Relaxed structures: P4/nmm BiOI(001) on Fd-3m Ge(100)

5 cells of BiOI(001) on 5 of Ge(100), with [1-20] along [01-3]; the film is strained by +0.1% and +0.1% in the plane and +0.6% along its normal. The learned potential PET-MAD placed the film on the substrate, for up to three pairs of terminations. DFT then relaxed up to 6 Å on each side of the interface, with the rest of the substrate held and the rest of the film rigid, and the same atoms of each slab alone.

The interface (20 Bi, 80 Ge, 10 H, 20 I and 20 O atoms), relaxed in r2SCAN+rVV10:
150
Lattice="4.0008 8.0016 0 -8.0016 4.0008 0 0 0 53.76" pbc="T T F"
H -2.807 2.016 6.812
H -1.188 2.007 6.817
H -6.807 6.016 6.812
H -5.189 6.008 6.817
H -2.807 6.016 6.812
H -1.188 6.008 6.817
H 1.194 6.016 6.812
H 2.812 6.008 6.817
H -2.807 10.017 6.812
H -1.188 10.009 6.817
Ge -3.996 2.009 7.757
Ge 0.005 2.009 7.757
Ge -3.996 6.01 7.757
Ge 0.005 6.01 7.757
Ge -3.996 10.011 7.757
Ge 0.003 0.008 9.134
Ge -3.997 4.009 9.134
Ge 0.003 4.009 9.134
Ge -3.997 8.01 9.134
Ge 0.003 8.01 9.134
Ge -5.998 4.005 10.543
Ge -1.997 4.005 10.543
Ge 2.004 4.005 10.543
Ge -1.997 8.006 10.543
Ge 2.004 8.006 10.543
Ge -1.999 2.005 11.964
Ge -6 6.005 11.964
Ge -1.999 6.005 11.964
Ge 2.001 6.005 11.964
Ge -2 10.006 11.964
Ge -4.001 2 13.381
Ge 0 2 13.381
Ge -4.001 6.001 13.381
Ge 0 6.001 13.381
Ge -4.001 10.002 13.381
Ge 0 0 14.795
Ge -4.001 4.001 14.795
Ge 0 4.001 14.795
Ge -4.001 8.002 14.795
Ge 0 8.002 14.795
Ge -6.001 4.001 16.21
Ge -2 4.001 16.21
Ge 2 4.001 16.21
Ge -2 8.002 16.21
Ge 2 8.002 16.21
Ge -2 2 17.624
Ge -6.001 6.001 17.624
Ge -2 6.001 17.624
Ge 2 6.001 17.624
Ge -2 10.002 17.624
Ge -4.001 2 19.039
Ge 0 2 19.039
Ge -4.001 6.001 19.039
Ge 0 6.001 19.039
Ge -4.001 10.002 19.039
Ge 0 0 20.453
Ge -4.001 4.001 20.453
Ge 0 4.001 20.453
Ge -4.001 8.002 20.453
Ge 0 8.002 20.453
Ge -6.001 4.001 21.868
Ge -2 4.001 21.868
Ge 2 4.001 21.868
Ge -2 8.002 21.868
Ge 2 8.002 21.868
Ge -2 2 23.282
Ge -6.001 6.001 23.282
Ge -2 6.001 23.282
Ge 2 6.001 23.282
Ge -2 10.002 23.282
Ge -0.003 1.916 24.683
Ge -3.999 2.052 24.692
Ge 0.003 5.965 24.683
Ge -3.996 6.105 24.684
Ge -4.004 9.996 24.736
Ge -4.034 4.118 26.05
Ge -0.023 3.902 26.063
Ge -0.046 8.002 26.052
Ge -3.956 8.043 26.218
Ge -3.982 11.978 26.2
Ge -2.02 4.134 27.476
Ge -5.93 4.072 27.592
Ge -6.024 7.89 27.575
Ge -1.916 8.021 27.631
Ge 1.964 8.012 27.62
Ge 0.914 5.95 28.412
Ge -3.01 2.103 28.451
Ge -6.757 5.973 28.963
Ge -1.453 10.086 29.015
Ge -1.545 5.979 29.078
I -2.079 2.524 31.432
I -4.537 5.777 31.369
I -3.72 11.326 31.536
I 1.177 4.992 31.55
I -1.245 8.138 31.698
Bi 0.767 2.143 33.376
Bi -4.845 2.938 33.363
Bi -1.636 5.395 33.372
Bi 1.584 7.761 33.367
Bi -4.06 8.576 33.374
O -0.859 0.961 34.585
O -0.442 3.748 34.577
O -3.269 4.16 34.578
O -6.075 4.572 34.575
O 2.75 6.153 34.59
O -0.056 6.533 34.601
O -2.858 6.944 34.59
O -5.652 7.349 34.57
O 0.346 9.38 34.59
O -2.458 9.77 34.594
Bi -2.053 2.56 35.802
Bi 1.147 4.96 35.802
Bi -4.454 5.76 35.802
Bi -1.253 8.161 35.802
Bi -3.654 11.361 35.802
I 0.744 2.152 37.646
I -4.857 2.953 37.646
I -1.656 5.353 37.646
I 1.544 7.754 37.646
I -4.057 8.554 37.646
I -2.053 2.557 40.804
I 1.148 4.957 40.804
I -4.454 5.757 40.804
I -1.253 8.158 40.804
I -3.654 11.358 40.804
Bi 0.74 2.158 42.648
Bi -4.861 2.958 42.648
Bi -1.66 5.358 42.648
Bi 1.54 7.759 42.648
Bi -4.061 8.559 42.648
O -0.858 0.955 43.866
O -0.457 3.755 43.865
O -3.258 4.156 43.866
O -6.058 4.555 43.865
O 2.744 6.155 43.865
O -0.058 6.556 43.866
O -2.857 6.955 43.865
O -5.659 7.357 43.866
O 0.343 9.356 43.865
O -2.458 9.757 43.866
Bi -2.057 2.558 45.08
Bi 1.143 4.959 45.08
Bi -4.458 5.759 45.08
Bi -1.257 8.16 45.08
Bi -3.657 11.36 45.08
I 0.746 2.155 46.936
I -4.855 2.955 46.936
I -1.654 5.355 46.936
I 1.547 7.756 46.936
I -4.055 8.556 46.936

The strained slab of P4/nmm BiOI(001) alone (20 Bi, 20 I and 20 O atoms), relaxed in r2SCAN+rVV10:
60
Lattice="4.0008 8.0016 0 -8.0016 4.0008 0 0 0 28.8" pbc="T T F"
I -2.04 2.573 6.689
I 1.162 4.973 6.689
I -4.441 5.774 6.69
I -1.239 8.175 6.69
I -3.641 11.373 6.688
Bi 0.761 2.186 8.547
Bi -4.842 2.987 8.546
Bi -1.639 5.385 8.547
Bi 1.561 7.786 8.546
Bi -4.039 8.588 8.546
O -0.842 0.979 9.761
O -0.442 3.778 9.762
O -3.243 4.178 9.759
O -6.043 4.579 9.762
O 2.759 6.179 9.761
O -0.042 6.58 9.76
O -2.841 6.978 9.76
O -5.641 7.381 9.759
O 0.357 9.379 9.761
O -2.442 9.78 9.76
Bi -2.042 2.584 10.978
Bi 1.159 4.985 10.978
Bi -4.442 5.785 10.978
Bi -1.241 8.185 10.978
Bi -3.642 11.386 10.978
I 0.756 2.177 12.822
I -4.845 2.977 12.822
I -1.645 5.378 12.822
I 1.556 7.778 12.822
I -4.045 8.578 12.822
I -2.042 2.581 15.98
I 1.159 4.982 15.98
I -4.442 5.782 15.98
I -1.241 8.182 15.98
I -3.642 11.383 15.98
Bi 0.752 2.182 17.824
Bi -4.849 2.982 17.824
Bi -1.649 5.383 17.824
Bi 1.552 7.783 17.824
Bi -4.049 8.583 17.824
O -0.846 0.98 19.042
O -0.445 3.779 19.041
O -3.247 4.181 19.042
O -6.046 4.58 19.041
O 2.755 6.18 19.041
O -0.046 6.581 19.042
O -2.846 6.98 19.041
O -5.647 7.381 19.042
O 0.355 9.38 19.041
O -2.446 9.782 19.042
Bi -2.045 2.583 20.256
Bi 1.155 4.984 20.256
Bi -4.446 5.784 20.256
Bi -1.245 8.184 20.256
Bi -3.646 11.385 20.256
I 0.758 2.179 22.112
I -4.843 2.979 22.112
I -1.642 5.38 22.112
I 1.558 7.78 22.112
I -4.043 8.581 22.112
